Relaxed crystal structures

RbK2O(NO2) (I4cm), relaxed in r2SCAN:
{"group": "I4cm", "cell": {"a": 7.212, "c": 10.954}, "sites": [["Rb", "4a", 0, 0, 0], ["K", "8c", 0.1878, 0.6878, 0.2393], ["N", "4b", 0.5, 0, 0.4809], ["O", "4a", 0, 0, 0.2553], ["O", "8c", 0.1044, 0.6044, 0.5433]]}

Sr3VN3 (Cmcm), relaxed in r2SCAN:
{"group": "Cmcm", "cell": {"a": 8.887, "b": 10.868, "c": 5.414}, "sites": [["Sr", "4c", 0, 0.6093, 0.25], ["Sr", "8g", 0.292, 0.3841, 0.25], ["V", "4c", 0, 0.2012, 0.25], ["N", "4c", 0, 0.3691, 0.25], ["N", "8g", 0.1835, 0.1293, 0.25]]}

Ca3NbN3 (Cmcm), relaxed in r2SCAN:
{"group": "Cmcm", "cell": {"a": 8.756, "b": 10.627, "c": 5.134}, "sites": [["Ca", "4c", 0, 0.6069, 0.25], ["Ca", "8g", 0.2799, 0.3885, 0.25], ["Nb", "4c", 0, 0.1915, 0.25], ["N", "4c", 0, 0.3739, 0.25], ["N", "8g", 0.2033, 0.1175, 0.25]]}

Sr3NbN3 (Cmcm), relaxed in r2SCAN:
{"group": "Cmcm", "cell": {"a": 9.136, "b": 11.181, "c": 5.51}, "sites": [["Sr", "4c", 0, 0.608, 0.25], ["Sr", "8g", 0.287, 0.3873, 0.25], ["Nb", "4c", 0, 0.1959, 0.25], ["N", "4c", 0, 0.3706, 0.25], ["N", "8g", 0.1929, 0.1218, 0.25]]}

Sr2CaNbN3 (Cmcm), relaxed in r2SCAN:
{"group": "Cmcm", "cell": {"a": 9.067, "b": 10.944, "c": 5.4}, "sites": [["Ca", "4c", 0, 0.604, 0.25], ["Sr", "8g", 0.2873, 0.3871, 0.25], ["Nb", "4c", 0, 0.2022, 0.25], ["N", "4c", 0, 0.3811, 0.25], ["N", "8g", 0.194, 0.1266, 0.25]]}

Sr2CaNbN3 (P21/m), relaxed in r2SCAN:
{"group": "P2_1/m", "cell": {"a": 7.15, "b": 5.402, "c": 7.186, "beta": 104.15}, "sites": [["Ca", "2e", 0.9087, 0.25, 0.642], ["Sr", "2e", 0.4124, 0.25, 0.6283], ["Sr", "2e", 0.2757, 0.25, 0.114], ["Nb", "2e", 0.7997, 0.25, 0.1907], ["N", "2e", 0.6178, 0.25, 0.3557], ["N", "2e", 0.0602, 0.25, 0.3467], ["N", "2e", 0.735, 0.25, 0.9105]]}
